Relaxed structures from a DFT study of Mn at the coincidence interface of Rh(111) with Ti-terminated TiN(111)

They can include metastable forms and reference structures, such as a clean host or a free molecule. Learned potentials proposed many of the starting structures, and made any amorphous part.

A periodic cell (MnN39Rh95Ti52, net moment 2.7 μB), relaxed in r2SCAN with the first 42 atoms held:
187
Lattice="10.7495 0 0 -5.3747 9.3093 0 5.3747 -3.1031 22.6404" pbc="T T T"
N -0.007 6.211 18.443
N 8.236 -2.382 18.465
N 11.131 -1.672 18.489
N 14.062 -0.972 18.465
N 6.213 -0.243 18.474
N 9.096 0.505 18.489
N 11.999 1.18 18.489
N 4.157 1.887 18.52
N 7.029 2.67 18.52
N 9.928 3.368 18.465
N 2.043 4.051 18.474
N 4.915 4.766 18.52
N 7.847 5.515 18.474
Ti 10.742 0.004 19.644
Ti 12.8 -2.107 19.669
Ti 4.987 -1.451 19.657
Ti 7.885 -0.723 19.669
Ti 2.906 0.68 19.663
Ti 5.868 1.402 19.665
Ti 8.7 2.19 19.663
Ti 11.541 2.843 19.669
Ti 3.639 3.527 19.665
Ti 6.594 4.395 19.665
Ti 9.505 5.058 19.657
Ti 1.61 5.716 19.657
Ti 4.495 6.453 19.663
Rh 3.951 -0.752 21.787
Rh 6.628 -0.761 21.791
Rh 9.431 -0.79 21.755
Rh 12.085 -0.733 21.755
Rh 8.003 1.464 21.804
Rh 10.709 1.537 21.755
Rh 2.626 1.647 21.804
Rh 9.418 3.81 21.787
Rh 1.387 3.95 21.791
Rh 8.087 6.134 21.791
Rh -0.007 6.211 21.763
Rh 5.473 6.212 21.804
Rh 2.733 6.264 21.787
Rh 5.28 1.582 21.918
Rh 6.732 3.795 21.918
Rh 4.089 3.946 21.918
Rh -0.03 1.543 1.421
Rh 8.061 1.536 1.407
Rh 2.66 1.56 1.408
Rh 5.387 1.556 1.409
Rh -1.394 3.876 1.445
Rh 1.3 3.86 1.442
Rh 4.014 3.868 1.404
Rh 6.701 3.902 1.404
Rh 2.706 6.179 1.446
Rh 5.381 6.226 1.41
Rh -2.696 6.258 1.437
Rh 1.378 8.516 1.437
Rh 4.046 8.523 1.423
Rh -4.036 8.565 1.423
Rh -1.336 8.577 1.443
Rh -0.006 6.215 1.482
Rh 1.333 0.789 3.615
Rh 4.029 0.796 3.612
Rh 6.712 0.781 3.611
Rh 9.392 0.774 3.615
Rh -0.026 3.101 3.619
Rh 2.672 3.109 3.601
Rh 5.367 3.107 3.606
Rh 8.044 3.108 3.603
Rh -1.363 5.439 3.625
Rh 1.338 5.425 3.626
Rh 4.035 5.424 3.616
Rh 6.709 5.438 3.612
Rh -2.693 7.782 3.62
Rh 0.001 7.765 3.616
Rh 2.694 7.753 3.621
Rh 5.375 7.764 3.615
Rh 2.686 0.011 5.809
Rh 5.38 0.018 5.801
Rh 8.063 0.013 5.807
Rh 10.741 0.008 5.814
Rh 1.333 2.322 5.801
Rh 4.029 2.325 5.805
Rh 6.706 2.333 5.811
Rh 9.39 2.337 5.805
Rh 2.675 4.64 5.796
Rh -0.018 4.652 5.796
Rh 5.357 4.652 5.808
Rh 8.038 4.666 5.796
Rh -1.352 6.999 5.79
Rh 1.342 6.986 5.79
Rh 4.022 6.983 5.809
Rh 6.7 6.996 5.805
Rh -0.009 6.216 7.937
Rh 4.057 -0.751 7.974
Rh 6.752 -0.767 7.97
Rh 9.405 -0.784 8.012
Rh 12.097 -0.754 8.012
Rh 2.698 1.551 8.002
Mn 5.393 1.564 8.024
Rh 8.051 1.571 8.007
Rh 10.725 1.559 8.013
Rh 1.322 3.846 7.972
Rh 4.02 3.862 7.992
Rh 6.685 3.902 7.991
Rh 9.351 3.905 7.979
Rh 2.677 6.168 7.981
Rh 5.352 6.194 8.011
Rh 8.029 6.242 7.973
Rh 1.274 5.378 10.139
Rh -1.371 5.527 10.141
Rh 0.077 7.748 10.135
Rh -0.112 3.109 10.249
Rh 9.403 0.743 10.304
Rh 1.306 0.804 10.305
Rh 4.109 0.782 10.269
Rh 6.792 0.751 10.286
Rh 2.639 3.055 10.261
Rh 5.371 3.112 10.306
Rh 8.018 3.18 10.262
Rh 3.978 5.373 10.27
Rh 6.695 5.51 10.275
Rh 2.735 7.673 10.254
Rh 5.401 7.785 10.296
Rh -2.645 7.859 10.254
Ti 4.871 -1.396 12.395
Ti 7.831 -0.67 12.396
Ti 10.742 0.004 12.412
Ti 2.853 0.728 12.386
Ti 5.746 1.464 12.4
Ti 8.685 2.117 12.389
Ti 0.864 2.866 12.392
Ti 3.748 3.603 12.406
Ti 6.606 4.263 12.405
Ti 9.515 4.926 12.392
Ti 1.721 5.79 12.395
Ti 4.569 6.474 12.389
Ti 7.411 7.129 12.394
N 0.445 4.552 13.538
N -1.67 6.649 13.539
N 1.205 7.431 13.538
N 9.487 -1.171 13.568
N 12.39 -0.495 13.567
N 4.523 0.25 13.582
N 7.422 0.981 13.592
N 10.354 1.681 13.567
N 2.499 2.39 13.589
N 5.367 3.109 13.615
N 8.262 3.803 13.583
N 3.317 5.268 13.585
N 6.182 5.951 13.594
Ti -0.009 6.211 14.743
Ti 11.144 -1.673 14.791
Ti 3.29 -0.96 14.775
Ti 6.188 -0.226 14.77
Ti 9.09 0.496 14.792
Ti 11.993 1.192 14.79
Ti 4.133 1.906 14.784
Ti 7.022 2.639 14.786
Ti 9.928 3.344 14.773
Ti 2.069 4.064 14.772
Ti 4.945 4.776 14.788
Ti 7.846 5.485 14.773
Ti 2.884 6.94 14.774
N 12.802 -2.153 16.024
N 4.952 -1.43 16.013
N 7.843 -0.701 16.024
N 10.743 0.005 16.029
N 2.892 0.71 16.033
N 5.783 1.44 16.045
N 8.682 2.162 16.034
N 11.58 2.868 16.024
N 3.715 3.581 16.045
N 6.604 4.302 16.045
N 9.506 5.017 16.013
N 1.646 5.737 16.013
N 4.529 6.451 16.034
Ti 6.602 -1.899 17.272
Ti 9.491 -1.181 17.267
Ti 12.395 -0.486 17.267
Ti 4.548 0.235 17.286
Ti 7.445 0.97 17.285
Ti 10.341 1.682 17.267
Ti 2.477 2.377 17.283
Ti 5.368 3.108 17.316
Ti 8.265 3.834 17.286
Ti 0.415 4.543 17.272
Ti 3.291 5.254 17.287
Ti 6.182 5.976 17.284
Ti 9.086 6.679 17.273

A periodic cell (MnN39Rh95Ti52, net moment 2.4 μB), relaxed in r2SCAN with the first 42 atoms held:
187
Lattice="10.7495 0 0 -5.3747 9.3093 0 5.3747 -3.1031 22.6404" pbc="T T T"
N -0.007 6.211 18.443
N 8.236 -2.382 18.465
N 11.131 -1.672 18.489
N 14.062 -0.972 18.465
N 6.213 -0.243 18.474
N 9.096 0.505 18.489
N 11.999 1.18 18.489
N 4.157 1.887 18.52
N 7.029 2.67 18.52
N 9.928 3.368 18.465
N 2.043 4.051 18.474
N 4.915 4.766 18.52
N 7.847 5.515 18.474
Ti 10.742 0.004 19.644
Ti 12.8 -2.107 19.669
Ti 4.987 -1.451 19.657
Ti 7.885 -0.723 19.669
Ti 2.906 0.68 19.663
Ti 5.868 1.402 19.665
Ti 8.7 2.19 19.663
Ti 11.541 2.843 19.669
Ti 3.639 3.527 19.665
Ti 6.594 4.395 19.665
Ti 9.505 5.058 19.657
Ti 1.61 5.716 19.657
Ti 4.495 6.453 19.663
Rh 3.951 -0.752 21.787
Rh 6.628 -0.761 21.791
Rh 9.431 -0.79 21.755
Rh 12.085 -0.733 21.755
Rh 8.003 1.464 21.804
Rh 10.709 1.537 21.755
Rh 2.626 1.647 21.804
Rh 9.418 3.81 21.787
Rh 1.387 3.95 21.791
Rh 8.087 6.134 21.791
Rh -0.007 6.211 21.763
Rh 5.473 6.212 21.804
Rh 2.733 6.264 21.787
Rh 5.28 1.582 21.918
Rh 6.732 3.795 21.918
Rh 4.089 3.946 21.918
Rh -0.029 1.548 1.424
Rh 8.061 1.538 1.409
Rh 2.663 1.563 1.41
Rh 5.387 1.557 1.406
Rh -1.393 3.88 1.444
Rh 1.299 3.862 1.438
Rh 4.015 3.868 1.407
Rh 6.703 3.901 1.406
Rh 2.707 6.177 1.445
Rh 5.383 6.225 1.41
Rh -2.693 6.256 1.436
Rh 1.377 8.517 1.437
Rh 4.046 8.523 1.424
Rh -4.033 8.565 1.425
Rh -1.333 8.579 1.443
Rh -0.006 6.212 1.483
Rh 1.334 0.79 3.614
Rh 4.029 0.795 3.615
Rh 6.715 0.779 3.613
Rh 9.395 0.775 3.614
Rh -0.024 3.096 3.609
Rh 2.678 3.109 3.614
Rh 5.369 3.109 3.607
Rh 8.042 3.106 3.616
Rh -1.359 5.44 3.626
Rh 1.339 5.427 3.626
Rh 4.035 5.427 3.616
Rh 6.713 5.441 3.613
Rh -2.695 7.786 3.61
Rh 0.002 7.77 3.626
Rh 2.702 7.755 3.61
Rh 5.378 7.765 3.615
Rh 2.683 0.005 5.805
Rh 5.384 0.009 5.802
Rh 8.07 0.008 5.802
Rh 10.743 0.007 5.814
Rh 1.33 2.321 5.804
Rh 4.027 2.326 5.808
Rh 6.717 2.341 5.807
Rh 9.4 2.339 5.806
Rh 2.675 4.646 5.801
Rh -0.013 4.659 5.798
Rh 5.36 4.662 5.806
Rh 8.045 4.675 5.802
Rh -1.351 6.997 5.797
Rh 1.344 6.986 5.798
Rh 4.022 6.987 5.806
Rh 6.704 7.001 5.803
Mn -0.006 6.214 7.931
Rh 6.753 -0.752 7.969
Rh 9.405 -0.787 8.011
Rh 12.099 -0.754 8.012
Rh 4.062 -0.744 7.975
Rh 2.701 1.551 8.01
Rh 5.394 1.568 7.998
Rh 8.053 1.581 8.01
Rh 10.724 1.563 8.012
Rh 1.33 3.844 7.97
Rh 4.02 3.86 7.997
Rh 6.692 3.904 7.997
Rh 9.36 3.907 7.976
Rh 2.684 6.168 7.975
Rh 5.353 6.199 8.01
Rh 8.024 6.242 7.97
Rh 1.267 5.391 10.127
Rh -1.353 5.529 10.132
Rh 0.075 7.729 10.129
Rh 2.724 7.675 10.249
Rh 9.401 0.749 10.299
Rh 1.308 0.803 10.299
Rh 4.107 0.773 10.27
Rh 6.784 0.767 10.276
Rh -0.103 3.123 10.25
Rh 2.633 3.06 10.276
Rh 5.37 3.11 10.291
Rh 8.026 3.188 10.269
Rh 3.979 5.374 10.268
Rh 6.694 5.508 10.277
Rh -2.636 7.848 10.251
Rh 5.4 7.784 10.299
Ti 4.868 -1.391 12.388
Ti 7.829 -0.672 12.395
Ti 10.74 0.002 12.411
Ti 2.85 0.731 12.389
Ti 5.749 1.46 12.403
Ti 8.681 2.115 12.388
Ti 0.861 2.862 12.396
Ti 3.75 3.601 12.402
Ti 6.604 4.261 12.403
Ti 9.509 4.923 12.387
Ti 1.721 5.787 12.388
Ti 4.568 6.473 12.391
Ti 7.408 7.131 12.396
N 0.44 4.55 13.533
N -1.671 6.651 13.534
N 1.205 7.428 13.534
N 9.485 -1.172 13.567
N 12.388 -0.496 13.568
N 4.522 0.252 13.583
N 7.421 0.98 13.593
N 10.352 1.68 13.568
N 2.498 2.391 13.593
N 5.367 3.107 13.617
N 8.261 3.802 13.585
N 3.316 5.266 13.583
N 6.181 5.95 13.593
Ti -0.01 6.21 14.736
Ti 11.143 -1.673 14.791
Ti 3.29 -0.961 14.773
Ti 6.187 -0.229 14.771
Ti 9.089 0.495 14.79
Ti 11.992 1.189 14.791
Ti 4.132 1.907 14.785
Ti 7.023 2.638 14.786
Ti 9.927 3.343 14.773
Ti 2.068 4.065 14.771
Ti 4.944 4.775 14.786
Ti 7.845 5.484 14.773
Ti 2.882 6.94 14.773
N 12.802 -2.153 16.024
N 4.951 -1.432 16.012
N 7.843 -0.702 16.024
N 10.742 0.004 16.029
N 2.891 0.71 16.034
N 5.783 1.439 16.045
N 8.682 2.161 16.034
N 11.58 2.868 16.024
N 3.714 3.581 16.045
N 6.604 4.302 16.045
N 9.505 5.017 16.012
N 1.644 5.737 16.012
N 4.528 6.45 16.034
Ti 6.601 -1.899 17.272
Ti 9.491 -1.181 17.266
Ti 12.395 -0.487 17.267
Ti 4.547 0.236 17.286
Ti 7.445 0.969 17.284
Ti 10.34 1.682 17.267
Ti 2.476 2.378 17.284
Ti 5.368 3.108 17.315
Ti 8.264 3.834 17.286
Ti 0.415 4.543 17.272
Ti 3.291 5.253 17.287
Ti 6.182 5.975 17.284
Ti 9.087 6.679 17.272

A periodic cell (MnN39Rh95Ti52, net moment 2.5 μB), relaxed in r2SCAN with the first 42 atoms held:
187
Lattice="10.7495 0 0 -5.3747 9.3093 0 5.3747 -3.1031 22.6404" pbc="T T T"
N -0.007 6.211 18.443
N 8.236 -2.382 18.465
N 11.131 -1.672 18.489
N 14.062 -0.972 18.465
N 6.213 -0.243 18.474
N 9.096 0.505 18.489
N 11.999 1.18 18.489
N 4.157 1.887 18.52
N 7.029 2.67 18.52
N 9.928 3.368 18.465
N 2.043 4.051 18.474
N 4.915 4.766 18.52
N 7.847 5.515 18.474
Ti 10.742 0.004 19.644
Ti 12.8 -2.107 19.669
Ti 4.987 -1.451 19.657
Ti 7.885 -0.723 19.669
Ti 2.906 0.68 19.663
Ti 5.868 1.402 19.665
Ti 8.7 2.19 19.663
Ti 11.541 2.843 19.669
Ti 3.639 3.527 19.665
Ti 6.594 4.395 19.665
Ti 9.505 5.058 19.657
Ti 1.61 5.716 19.657
Ti 4.495 6.453 19.663
Rh 3.951 -0.752 21.787
Rh 6.628 -0.761 21.791
Rh 9.431 -0.79 21.755
Rh 12.085 -0.733 21.755
Rh 8.003 1.464 21.804
Rh 10.709 1.537 21.755
Rh 2.626 1.647 21.804
Rh 9.418 3.81 21.787
Rh 1.387 3.95 21.791
Rh 8.087 6.134 21.791
Rh -0.007 6.211 21.763
Rh 5.473 6.212 21.804
Rh 2.733 6.264 21.787
Rh 5.28 1.582 21.918
Rh 6.732 3.795 21.918
Rh 4.089 3.946 21.918
Rh -0.032 1.543 1.421
Rh 8.061 1.535 1.409
Rh 2.662 1.559 1.409
Rh 5.386 1.554 1.406
Rh -1.392 3.874 1.444
Rh 1.296 3.858 1.441
Rh 4.014 3.863 1.405
Rh 6.703 3.897 1.406
Rh 2.704 6.175 1.444
Rh 5.378 6.222 1.413
Rh -2.692 6.253 1.44
Rh 1.376 8.514 1.439
Rh 4.044 8.521 1.423
Rh -4.037 8.565 1.424
Rh -1.333 8.575 1.445
Rh -0.006 6.211 1.479
Rh 1.332 0.779 3.603
Rh 4.027 0.793 3.615
Rh 6.713 0.775 3.612
Rh 9.395 0.771 3.615
Rh -0.023 3.098 3.62
Rh 2.676 3.104 3.613
Rh 5.366 3.104 3.608
Rh 8.041 3.1 3.617
Rh -1.369 5.438 3.615
Rh 1.338 5.419 3.625
Rh 4.04 5.424 3.603
Rh 6.71 5.436 3.611
Rh 2.693 7.747 3.621
Rh -2.693 7.778 3.619
Rh 0.001 7.766 3.628
Rh 5.375 7.761 3.616
Rh 2.677 0.005 5.804
Rh 5.38 0.006 5.801
Rh 8.069 0.005 5.807
Rh 10.743 0.004 5.812
Rh 1.332 2.322 5.811
Rh 4.02 2.324 5.808
Rh 6.713 2.336 5.808
Rh 9.399 2.332 5.812
Rh -0.014 4.647 5.795
Rh 2.674 4.638 5.799
Rh 5.355 4.657 5.801
Rh 8.041 4.667 5.797
Rh -1.357 6.988 5.791
Rh 1.344 6.973 5.797
Rh 4.022 6.975 5.806
Rh 6.697 6.994 5.807
Rh -0.016 6.209 7.936
Rh 4.061 -0.758 7.98
Rh 6.747 -0.776 7.975
Rh 9.404 -0.798 8.013
Rh 12.093 -0.756 8.011
Rh 2.708 1.537 8.003
Rh 5.386 1.561 7.998
Rh 8.048 1.569 8.01
Rh 10.72 1.552 8.013
Mn 1.317 3.83 7.985
Rh 4.022 3.848 7.994
Rh 6.683 3.894 7.996
Rh 9.35 3.9 7.98
Rh 2.671 6.158 7.976
Rh 5.346 6.187 8.006
Rh 8.029 6.237 7.971
Rh 1.261 5.33 10.142
Rh -1.374 5.503 10.14
Rh 0.078 7.719 10.147
Rh -2.647 7.843 10.249
Rh 6.776 0.748 10.264
Rh 9.387 0.727 10.303
Rh 1.299 0.8 10.3
Rh 4.107 0.755 10.271
Rh 2.628 3.046 10.27
Rh -0.136 3.085 10.269
Rh 5.361 3.099 10.3
Rh 8.01 3.17 10.268
Rh 3.96 5.356 10.262
Rh 6.685 5.498 10.266
Rh 2.726 7.658 10.257
Rh 5.393 7.776 10.298
Ti 4.871 -1.388 12.394
Ti 7.831 -0.668 12.394
Ti 10.742 0.005 12.412
Ti 2.852 0.732 12.388
Ti 5.75 1.462 12.402
Ti 8.686 2.118 12.389
Ti 0.868 2.874 12.395
Ti 3.751 3.603 12.401
Ti 6.606 4.262 12.403
Ti 9.517 4.933 12.398
Ti 1.722 5.8 12.387
Ti 4.571 6.475 12.385
Ti 7.41 7.13 12.393
N 0.446 4.557 13.539
N -1.669 6.653 13.537
N 1.205 7.435 13.539
N 9.487 -1.17 13.566
N 12.389 -0.495 13.566
N 4.523 0.256 13.585
N 7.424 0.983 13.591
N 10.356 1.684 13.566
N 2.5 2.393 13.591
N 5.368 3.109 13.615
N 8.264 3.805 13.583
N 3.315 5.27 13.58
N 6.182 5.951 13.591
Ti -0.007 6.213 14.743
Ti 11.145 -1.672 14.788
Ti 3.29 -0.959 14.773
Ti 6.189 -0.223 14.772
Ti 9.09 0.497 14.791
Ti 11.994 1.192 14.79
Ti 4.133 1.91 14.786
Ti 7.025 2.641 14.786
Ti 9.929 3.345 14.774
Ti 2.07 4.068 14.77
Ti 4.945 4.778 14.784
Ti 7.845 5.486 14.772
Ti 2.885 6.942 14.773
N 12.803 -2.152 16.024
N 4.952 -1.429 16.013
N 7.844 -0.7 16.024
N 10.743 0.005 16.028
N 2.892 0.711 16.033
N 5.784 1.441 16.045
N 8.683 2.163 16.033
N 11.581 2.869 16.024
N 3.715 3.583 16.045
N 6.604 4.303 16.045
N 9.506 5.018 16.013
N 1.646 5.738 16.013
N 4.53 6.452 16.033
Ti 6.602 -1.898 17.272
Ti 9.492 -1.181 17.266
Ti 12.395 -0.486 17.267
Ti 4.547 0.236 17.286
Ti 7.446 0.97 17.285
Ti 10.341 1.683 17.267
Ti 2.477 2.378 17.284
Ti 5.368 3.108 17.315
Ti 8.265 3.834 17.286
Ti 0.415 4.543 17.272
Ti 3.29 5.254 17.286
Ti 6.181 5.976 17.283
Ti 9.086 6.68 17.272

A periodic cell (MnN39Rh95Ti52, net moment 2.6 μB), relaxed in r2SCAN with the first 42 atoms held:
187
Lattice="10.7495 0 0 -5.3747 9.3093 0 5.3747 -3.1031 22.6404" pbc="T T T"
N -0.007 6.211 18.443
N 8.236 -2.382 18.465
N 11.131 -1.672 18.489
N 14.062 -0.972 18.465
N 6.213 -0.243 18.474
N 9.096 0.505 18.489
N 11.999 1.18 18.489
N 4.157 1.887 18.52
N 7.029 2.67 18.52
N 9.928 3.368 18.465
N 2.043 4.051 18.474
N 4.915 4.766 18.52
N 7.847 5.515 18.474
Ti 10.742 0.004 19.644
Ti 12.8 -2.107 19.669
Ti 4.987 -1.451 19.657
Ti 7.885 -0.723 19.669
Ti 2.906 0.68 19.663
Ti 5.868 1.402 19.665
Ti 8.7 2.19 19.663
Ti 11.541 2.843 19.669
Ti 3.639 3.527 19.665
Ti 6.594 4.395 19.665
Ti 9.505 5.058 19.657
Ti 1.61 5.716 19.657
Ti 4.495 6.453 19.663
Rh 3.951 -0.752 21.787
Rh 6.628 -0.761 21.791
Rh 9.431 -0.79 21.755
Rh 12.085 -0.733 21.755
Rh 8.003 1.464 21.804
Rh 10.709 1.537 21.755
Rh 2.626 1.647 21.804
Rh 9.418 3.81 21.787
Rh 1.387 3.95 21.791
Rh 8.087 6.134 21.791
Rh -0.007 6.211 21.763
Rh 5.473 6.212 21.804
Rh 2.733 6.264 21.787
Rh 5.28 1.582 21.918
Rh 6.732 3.795 21.918
Rh 4.089 3.946 21.918
Rh -0.028 1.54 1.42
Rh 8.064 1.533 1.408
Rh 2.663 1.558 1.413
Rh 5.389 1.552 1.404
Rh -1.386 3.875 1.448
Rh 1.3 3.859 1.437
Rh 4.015 3.865 1.403
Rh 6.703 3.896 1.408
Rh 2.707 6.175 1.446
Rh 5.383 6.225 1.409
Rh -2.691 6.256 1.44
Rh 1.379 8.513 1.439
Rh 4.049 8.52 1.423
Rh -4.034 8.563 1.422
Rh -1.331 8.574 1.444
Rh -0.002 6.21 1.481
Rh 1.338 0.785 3.613
Rh 4.03 0.793 3.613
Rh 6.716 0.776 3.612
Rh 9.399 0.77 3.615
Rh -0.026 3.1 3.609
Rh 2.682 3.101 3.612
Rh 5.376 3.108 3.594
Rh 8.043 3.101 3.613
Rh -1.358 5.435 3.626
Rh 1.344 5.42 3.628
Rh 4.037 5.42 3.615
Rh 6.714 5.436 3.611
Rh 2.698 7.747 3.62
Rh -2.689 7.771 3.611
Rh 0.005 7.768 3.628
Rh 5.379 7.76 3.615
Rh 2.686 0.009 5.809
Rh 5.382 0.011 5.803
Rh 8.073 0.007 5.806
Rh 10.751 0.003 5.814
Rh 1.339 2.312 5.803
Rh 4.027 2.317 5.808
Rh 6.715 2.337 5.801
Rh 9.4 2.333 5.802
Rh -0.012 4.644 5.792
Rh 2.682 4.629 5.804
Rh 5.363 4.65 5.802
Rh 8.043 4.667 5.802
Rh -1.353 6.996 5.791
Rh 1.351 6.978 5.795
Rh 4.031 6.977 5.809
Rh 6.707 6.994 5.802
Rh -0.001 6.204 7.939
Rh 4.075 -0.757 7.976
Rh 6.755 -0.771 7.975
Rh 9.413 -0.794 8.012
Rh 12.094 -0.76 8.009
Mn 2.695 1.531 8.036
Rh 5.401 1.557 7.994
Rh 8.051 1.571 8.008
Rh 10.715 1.552 8.007
Rh 1.325 3.839 7.972
Rh 4.022 3.847 7.99
Rh 6.689 3.889 7.994
Rh 9.366 3.899 7.979
Rh 2.684 6.154 7.984
Rh 5.36 6.186 8.01
Rh 8.038 6.245 7.971
Rh 1.283 5.363 10.148
Rh -1.361 5.519 10.137
Rh 0.091 7.727 10.147
Rh -0.094 3.096 10.247
Rh 2.742 7.666 10.248
Rh -2.638 7.857 10.249
Rh 9.403 0.735 10.302
Rh 1.301 0.79 10.306
Rh 4.129 0.759 10.281
Rh 6.795 0.755 10.275
Rh 2.644 3.035 10.281
Rh 5.369 3.098 10.292
Rh 8.033 3.177 10.259
Rh 3.985 5.36 10.271
Rh 6.703 5.503 10.265
Rh 5.403 7.773 10.302
Ti 4.867 -1.39 12.393
Ti 7.826 -0.671 12.394
Ti 10.742 0.006 12.411
Ti 2.846 0.74 12.385
Ti 5.748 1.459 12.404
Ti 8.679 2.116 12.386
Ti 0.859 2.866 12.402
Ti 3.749 3.605 12.403
Ti 6.602 4.262 12.398
Ti 9.513 4.926 12.39
Ti 1.716 5.795 12.394
Ti 4.566 6.477 12.389
Ti 7.408 7.131 12.392
N 0.442 4.554 13.539
N -1.672 6.651 13.535
N 1.201 7.434 13.539
N 9.485 -1.17 13.566
N 12.388 -0.495 13.567
N 4.52 0.254 13.583
N 7.421 0.981 13.593
N 10.35 1.683 13.568
N 2.496 2.395 13.595
N 5.365 3.109 13.614
N 8.26 3.804 13.581
N 3.314 5.27 13.583
N 6.18 5.952 13.589
Ti -0.012 6.212 14.742
Ti 11.143 -1.671 14.79
Ti 3.288 -0.958 14.772
Ti 6.187 -0.226 14.774
Ti 9.088 0.497 14.788
Ti 11.993 1.191 14.79
Ti 4.13 1.91 14.785
Ti 7.021 2.64 14.785
Ti 9.925 3.345 14.774
Ti 2.067 4.067 14.772
Ti 4.944 4.777 14.786
Ti 7.843 5.485 14.77
Ti 2.882 6.942 14.774
N 12.802 -2.152 16.023
N 4.95 -1.43 16.013
N 7.843 -0.7 16.024
N 10.741 0.005 16.028
N 2.891 0.711 16.034
N 5.782 1.441 16.045
N 8.681 2.163 16.033
N 11.579 2.869 16.024
N 3.714 3.583 16.045
N 6.603 4.303 16.044
N 9.504 5.017 16.012
N 1.644 5.738 16.013
N 4.529 6.452 16.033
Ti 6.601 -1.899 17.273
Ti 9.49 -1.181 17.266
Ti 12.395 -0.486 17.267
Ti 4.547 0.236 17.286
Ti 7.445 0.97 17.284
Ti 10.339 1.682 17.267
Ti 2.476 2.378 17.284
Ti 5.368 3.108 17.315
Ti 8.264 3.835 17.285
Ti 0.415 4.543 17.272
Ti 3.29 5.254 17.287
Ti 6.181 5.976 17.283
Ti 9.086 6.679 17.271
